Relaxed structures from a DFT study of the etch step *RuO + *O → RuO2(g) (the Ru is an adatom, and takes O from the terrace) on Ru(0001) with 1.0 O per nm² on its terrace

They can include metastable forms and reference structures, such as a clean host or a free molecule. Learned potentials proposed many of the starting structures, and made any amorphous part.

A slab (O2Ru65), relaxed in r2SCAN+rVV10 with the first 32 atoms held:
67
Lattice="10.788 0 0 -5.394 9.3427 0 0 0 22.5" pbc="T T F"
Ru 0 1.557 6
Ru 2.697 1.557 6
Ru 5.394 1.557 6
Ru 8.091 1.557 6
Ru -1.348 3.893 6
Ru 1.349 3.893 6
Ru 4.046 3.893 6
Ru 6.743 3.893 6
Ru -2.697 6.229 6
Ru 0 6.229 6
Ru 2.697 6.229 6
Ru 5.394 6.229 6
Ru -4.045 8.564 6
Ru -1.348 8.564 6
Ru 1.349 8.564 6
Ru 4.046 8.564 6
Ru 1.349 0.779 8.126
Ru 4.045 0.779 8.126
Ru 6.743 0.779 8.126
Ru 9.44 0.779 8.126
Ru 0 3.114 8.126
Ru 2.697 3.114 8.126
Ru 5.394 3.114 8.126
Ru 8.091 3.114 8.126
Ru -1.348 5.45 8.126
Ru 1.349 5.45 8.126
Ru 4.046 5.45 8.126
Ru 6.743 5.45 8.126
Ru -2.697 7.786 8.126
Ru 0 7.786 8.126
Ru 2.697 7.786 8.126
Ru 5.394 7.786 8.126
Ru 8.084 1.546 10.245
Ru -0.005 1.557 10.247
Ru 5.39 1.555 10.235
Ru -2.695 6.233 10.207
Ru 2.688 6.232 10.234
Ru 1.356 8.572 10.248
Ru 4.031 8.568 10.245
Ru 2.69 1.569 10.26
Ru -1.348 3.904 10.273
Ru 1.351 3.885 10.259
Ru 4.033 3.889 10.26
Ru 6.737 3.911 10.262
Ru -0.014 6.222 10.274
Ru 5.407 6.217 10.263
Ru -4.039 8.562 10.273
Ru -1.364 8.557 10.274
Ru 1.352 0.744 12.307
Ru 4.032 0.726 12.3
Ru 6.723 0.795 12.304
Ru 9.437 0.78 12.299
Ru -0.033 3.137 12.307
Ru 8.085 3.051 12.295
Ru 1.294 5.469 12.302
Ru 0.054 7.821 12.294
Ru 2.699 7.764 12.303
Ru 5.335 7.816 12.295
Ru 2.568 3.045 12.397
Ru 5.539 3.055 12.367
Ru -1.275 5.401 12.37
Ru 6.66 5.405 12.399
Ru 4.063 5.608 12.366
Ru -2.706 7.877 12.37
O -2.69 6.235 13.473
Ru 4.23 4.001 14.063
O 2.666 3.094 14.37

A slab (O2Ru65), relaxed in r2SCAN+rVV10 with the first 32 atoms held:
67
Lattice="10.788 0 0 -5.394 9.3427 0 0 0 22.5" pbc="T T F"
Ru 0 1.557 6
Ru 2.697 1.557 6
Ru 5.394 1.557 6
Ru 8.091 1.557 6
Ru -1.348 3.893 6
Ru 1.349 3.893 6
Ru 4.046 3.893 6
Ru 6.743 3.893 6
Ru -2.697 6.229 6
Ru 0 6.229 6
Ru 2.697 6.229 6
Ru 5.394 6.229 6
Ru -4.045 8.564 6
Ru -1.348 8.564 6
Ru 1.349 8.564 6
Ru 4.046 8.564 6
Ru 1.349 0.779 8.126
Ru 4.045 0.779 8.126
Ru 6.743 0.779 8.126
Ru 9.44 0.779 8.126
Ru 0 3.114 8.126
Ru 2.697 3.114 8.126
Ru 5.394 3.114 8.126
Ru 8.091 3.114 8.126
Ru -1.348 5.45 8.126
Ru 1.349 5.45 8.126
Ru 4.046 5.45 8.126
Ru 6.743 5.45 8.126
Ru -2.697 7.786 8.126
Ru 0 7.786 8.126
Ru 2.697 7.786 8.126
Ru 5.394 7.786 8.126
Ru 5.392 1.56 10.215
Ru -1.345 3.898 10.249
Ru 1.34 3.9 10.243
Ru 2.686 6.224 10.236
Ru 5.408 6.233 10.231
Ru -4.045 8.568 10.246
Ru 4.047 8.563 10.245
Ru 2.707 1.546 10.257
Ru 0.002 1.555 10.25
Ru 8.085 1.551 10.263
Ru 4.057 3.891 10.281
Ru 6.719 3.884 10.275
Ru -2.697 6.224 10.262
Ru -0.007 6.22 10.261
Ru -1.351 8.564 10.272
Ru 1.348 8.575 10.264
Ru 1.378 0.777 12.312
Ru 9.413 0.781 12.301
Ru -0.014 3.097 12.303
Ru 8.118 3.148 12.299
Ru -1.362 5.444 12.304
Ru 1.359 5.445 12.322
Ru 6.731 5.437 12.313
Ru 4.054 5.577 12.329
Ru 0 7.731 12.298
Ru -2.7 7.796 12.305
Ru 2.678 7.804 12.298
Ru 5.399 7.795 12.299
Ru 3.964 0.708 12.376
Ru 6.831 0.724 12.366
Ru 2.581 3.086 12.352
Ru 5.421 3.138 12.437
O 5.417 1.435 13.508
Ru 3.829 4.117 14.155
O 3.737 4.197 15.825

A slab (O2Ru65), relaxed in r2SCAN+rVV10 with the first 32 atoms held:
67
Lattice="10.788 0 0 -5.394 9.3427 0 0 0 22.5" pbc="T T F"
Ru 0 1.557 6
Ru 2.697 1.557 6
Ru 5.394 1.557 6
Ru 8.091 1.557 6
Ru -1.348 3.893 6
Ru 1.349 3.893 6
Ru 4.046 3.893 6
Ru 6.743 3.893 6
Ru -2.697 6.229 6
Ru 0 6.229 6
Ru 2.697 6.229 6
Ru 5.394 6.229 6
Ru -4.045 8.564 6
Ru -1.348 8.564 6
Ru 1.349 8.564 6
Ru 4.046 8.564 6
Ru 1.349 0.779 8.126
Ru 4.045 0.779 8.126
Ru 6.743 0.779 8.126
Ru 9.44 0.779 8.126
Ru 0 3.114 8.126
Ru 2.697 3.114 8.126
Ru 5.394 3.114 8.126
Ru 8.091 3.114 8.126
Ru -1.348 5.45 8.126
Ru 1.349 5.45 8.126
Ru 4.046 5.45 8.126
Ru 6.743 5.45 8.126
Ru -2.697 7.786 8.126
Ru 0 7.786 8.126
Ru 2.697 7.786 8.126
Ru 5.394 7.786 8.126
Ru 2.694 1.532 10.21
Ru 6.728 3.894 10.214
Ru 0.001 6.238 10.248
Ru 5.42 6.238 10.229
Ru -4.053 8.566 10.239
Ru -0.001 1.561 10.253
Ru 5.382 1.58 10.27
Ru 8.089 1.569 10.269
Ru -1.36 3.889 10.266
Ru 1.351 3.906 10.273
Ru 4.043 3.889 10.28
Ru -2.705 6.226 10.265
Ru 2.681 6.224 10.269
Ru -1.346 8.568 10.254
Ru 1.343 8.554 10.25
Ru 4.042 8.566 10.255
Ru 6.725 0.738 12.294
Ru 1.35 0.79 12.293
Ru 4.062 0.81 12.3
Ru 9.421 0.808 12.305
Ru -0.052 3.098 12.304
Ru -1.326 5.477 12.285
Ru -2.718 7.774 12.294
Ru -0.017 7.81 12.296
Ru 2.709 7.839 12.303
Ru 5.4 7.759 12.301
Ru 2.646 2.95 12.366
Ru 5.331 3.072 12.399
Ru 8.158 3.072 12.373
Ru 1.243 5.517 12.447
Ru 4.102 5.592 12.358
Ru 6.744 5.554 12.364
O 6.76 3.906 13.491
Ru 2.993 4.496 14.078
O 1.463 5.45 14.404

A slab (O2Ru65), relaxed in r2SCAN+rVV10 with the first 32 atoms held:
67
Lattice="10.788 0 0 -5.394 9.3427 0 0 0 20" pbc="T T F"
Ru 0 1.557 6
Ru 2.697 1.557 6
Ru 5.394 1.557 6
Ru 8.091 1.557 6
Ru -1.348 3.893 6
Ru 1.349 3.893 6
Ru 4.046 3.893 6
Ru 6.743 3.893 6
Ru -2.697 6.229 6
Ru 0 6.229 6
Ru 2.697 6.229 6
Ru 5.394 6.229 6
Ru -4.045 8.564 6
Ru -1.348 8.564 6
Ru 1.349 8.564 6
Ru 4.046 8.564 6
Ru 1.349 0.779 8.126
Ru 4.045 0.779 8.126
Ru 6.743 0.779 8.126
Ru 9.44 0.779 8.126
Ru 0 3.114 8.126
Ru 2.697 3.114 8.126
Ru 5.394 3.114 8.126
Ru 8.091 3.114 8.126
Ru -1.348 5.45 8.126
Ru 1.349 5.45 8.126
Ru 4.046 5.45 8.126
Ru 6.743 5.45 8.126
Ru -2.697 7.786 8.126
Ru 0 7.786 8.126
Ru 2.697 7.786 8.126
Ru 5.394 7.786 8.126
Ru 8.085 1.546 10.245
Ru -0.006 1.557 10.247
Ru 5.391 1.555 10.234
Ru -2.695 6.233 10.207
Ru 2.688 6.232 10.234
Ru 1.356 8.573 10.248
Ru 4.031 8.569 10.245
Ru 2.69 1.568 10.26
Ru -1.348 3.905 10.273
Ru 1.35 3.885 10.259
Ru 4.032 3.889 10.26
Ru 6.737 3.912 10.261
Ru -0.014 6.223 10.274
Ru 5.407 6.217 10.262
Ru -4.038 8.562 10.273
Ru -1.363 8.558 10.274
Ru 1.353 0.744 12.307
Ru 4.031 0.728 12.3
Ru 6.724 0.796 12.304
Ru 9.434 0.779 12.299
Ru -0.033 3.139 12.307
Ru 8.086 3.052 12.295
Ru 1.294 5.468 12.302
Ru 0.055 7.821 12.294
Ru 2.7 7.765 12.303
Ru 5.336 7.816 12.295
Ru 2.567 3.044 12.395
Ru 5.54 3.057 12.366
Ru -1.274 5.402 12.37
Ru 6.662 5.406 12.399
Ru 4.065 5.608 12.366
Ru -2.705 7.878 12.369
O -2.689 6.236 13.473
Ru 4.226 4 14.063
O 2.662 3.092 14.369

A slab (O2Ru65), relaxed in r2SCAN+rVV10 with the first 32 atoms held:
67
Lattice="10.788 0 0 -5.394 9.3427 0 0 0 20" pbc="T T F"
Ru 0 1.557 6
Ru 2.697 1.557 6
Ru 5.394 1.557 6
Ru 8.091 1.557 6
Ru -1.348 3.893 6
Ru 1.349 3.893 6
Ru 4.046 3.893 6
Ru 6.743 3.893 6
Ru -2.697 6.229 6
Ru 0 6.229 6
Ru 2.697 6.229 6
Ru 5.394 6.229 6
Ru -4.045 8.564 6
Ru -1.348 8.564 6
Ru 1.349 8.564 6
Ru 4.046 8.564 6
Ru 1.349 0.779 8.126
Ru 4.045 0.779 8.126
Ru 6.743 0.779 8.126
Ru 9.44 0.779 8.126
Ru 0 3.114 8.126
Ru 2.697 3.114 8.126
Ru 5.394 3.114 8.126
Ru 8.091 3.114 8.126
Ru -1.348 5.45 8.126
Ru 1.349 5.45 8.126
Ru 4.046 5.45 8.126
Ru 6.743 5.45 8.126
Ru -2.697 7.786 8.126
Ru 0 7.786 8.126
Ru 2.697 7.786 8.126
Ru 5.394 7.786 8.126
Ru 6.739 3.892 10.248
Ru -2.699 6.222 10.231
Ru -0.027 6.247 10.211
Ru 5.417 6.248 10.21
Ru -0.001 1.548 10.259
Ru 5.39 1.548 10.258
Ru 2.696 1.567 10.259
Ru 8.09 1.551 10.255
Ru -1.35 3.892 10.25
Ru 1.358 3.881 10.263
Ru 4.032 3.88 10.262
Ru 2.694 6.229 10.257
Ru -4.041 8.571 10.259
Ru -1.357 8.572 10.258
Ru 1.367 8.557 10.265
Ru 4.025 8.556 10.264
Ru 1.345 0.783 12.302
Ru 4.046 0.779 12.303
Ru 6.749 0.77 12.307
Ru 9.426 0.77 12.307
Ru -0.046 3.086 12.304
Ru 5.434 3.088 12.304
Ru 8.087 3.114 12.298
Ru 1.137 5.401 12.304
Ru 4.25 5.404 12.304
Ru -1.339 5.453 12.291
Ru 6.727 5.452 12.291
Ru -2.699 7.759 12.296
Ru -0.035 7.813 12.291
Ru 5.426 7.812 12.289
Ru 2.691 3.114 12.503
Ru 2.697 7.808 12.478
Ru 2.693 5.506 14.06
O 2.693 3.667 14.383
O 2.691 7.332 14.39

A slab (O2Ru65), relaxed in r2SCAN+rVV10 with the first 32 atoms held:
67
Lattice="10.788 0 0 -5.394 9.3427 0 0 0 20" pbc="T T F"
Ru 0 1.557 6
Ru 2.697 1.557 6
Ru 5.394 1.557 6
Ru 8.091 1.557 6
Ru -1.348 3.893 6
Ru 1.349 3.893 6
Ru 4.046 3.893 6
Ru 6.743 3.893 6
Ru -2.697 6.229 6
Ru 0 6.229 6
Ru 2.697 6.229 6
Ru 5.394 6.229 6
Ru -4.045 8.564 6
Ru -1.348 8.564 6
Ru 1.349 8.564 6
Ru 4.046 8.564 6
Ru 1.349 0.779 8.126
Ru 4.045 0.779 8.126
Ru 6.743 0.779 8.126
Ru 9.44 0.779 8.126
Ru 0 3.114 8.126
Ru 2.697 3.114 8.126
Ru 5.394 3.114 8.126
Ru 8.091 3.114 8.126
Ru -1.348 5.45 8.126
Ru 1.349 5.45 8.126
Ru 4.046 5.45 8.126
Ru 6.743 5.45 8.126
Ru -2.697 7.786 8.126
Ru 0 7.786 8.126
Ru 2.697 7.786 8.126
Ru 5.394 7.786 8.126
Ru 5.391 1.556 10.248
Ru -1.376 3.912 10.211
Ru 4.068 3.911 10.21
Ru 6.74 3.886 10.231
Ru 0.009 1.546 10.263
Ru 2.684 1.545 10.263
Ru 8.09 1.555 10.25
Ru 1.345 3.894 10.257
Ru -2.706 6.236 10.258
Ru 0.019 6.221 10.264
Ru 2.676 6.221 10.264
Ru 5.399 6.235 10.259
Ru -4.047 8.574 10.259
Ru -1.353 8.554 10.258
Ru 1.347 8.558 10.255
Ru 4.045 8.555 10.259
Ru 4.084 0.752 12.304
Ru 6.739 0.779 12.298
Ru 9.393 0.751 12.304
Ru -0.211 3.066 12.304
Ru 2.901 3.068 12.304
Ru 5.378 3.116 12.291
Ru 8.101 3.117 12.291
Ru 6.74 5.423 12.296
Ru -1.383 5.478 12.291
Ru 4.076 5.478 12.29
Ru -2.697 7.787 12.303
Ru 0.006 7.776 12.307
Ru 2.685 7.777 12.306
Ru 5.39 7.787 12.302
Ru 1.345 0.78 12.503
Ru 1.348 5.473 12.48
Ru 1.345 3.173 14.062
O 1.344 1.333 14.382
O 1.344 4.999 14.391

A slab (O2Ru65), relaxed in r2SCAN+rVV10 with the first 32 atoms held:
67
Lattice="10.788 0 0 -5.394 9.3427 0 0 0 20" pbc="T T F"
Ru 0 1.557 6
Ru 2.697 1.557 6
Ru 5.394 1.557 6
Ru 8.091 1.557 6
Ru -1.348 3.893 6
Ru 1.349 3.893 6
Ru 4.046 3.893 6
Ru 6.743 3.893 6
Ru -2.697 6.229 6
Ru 0 6.229 6
Ru 2.697 6.229 6
Ru 5.394 6.229 6
Ru -4.045 8.564 6
Ru -1.348 8.564 6
Ru 1.349 8.564 6
Ru 4.046 8.564 6
Ru 1.349 0.779 8.126
Ru 4.045 0.779 8.126
Ru 6.743 0.779 8.126
Ru 9.44 0.779 8.126
Ru 0 3.114 8.126
Ru 2.697 3.114 8.126
Ru 5.394 3.114 8.126
Ru 8.091 3.114 8.126
Ru -1.348 5.45 8.126
Ru 1.349 5.45 8.126
Ru 4.046 5.45 8.126
Ru 6.743 5.45 8.126
Ru -2.697 7.786 8.126
Ru 0 7.786 8.126
Ru 2.697 7.786 8.126
Ru 5.394 7.786 8.126
Ru 0.003 1.559 10.25
Ru 2.702 1.557 10.248
Ru 5.386 1.559 10.247
Ru 8.082 1.559 10.249
Ru 1.358 3.893 10.246
Ru 6.728 3.893 10.248
Ru 2.662 6.242 10.237
Ru 5.424 6.24 10.237
Ru -4.046 8.573 10.246
Ru 1.344 8.573 10.246
Ru 4.043 8.562 10.241
Ru -1.351 3.905 10.268
Ru 4.043 3.881 10.259
Ru -2.696 6.23 10.251
Ru -0.005 6.231 10.252
Ru -1.351 8.555 10.26
Ru 1.357 0.79 12.301
Ru 4.042 0.762 12.291
Ru 6.728 0.793 12.302
Ru 9.434 0.769 12.285
Ru -0.024 3.091 12.292
Ru 8.109 3.09 12.292
Ru -1.349 5.451 12.303
Ru 4.041 5.669 12.286
Ru -2.714 7.775 12.296
Ru 0.012 7.775 12.297
Ru 2.689 7.817 12.299
Ru 5.395 7.816 12.297
Ru 2.6 3.054 12.43
Ru 5.487 3.051 12.438
Ru 1.354 5.422 12.4
Ru 6.731 5.425 12.399
O 2.032 4.225 13.97
O 6.046 4.233 13.969
Ru 4.038 4.246 14.063
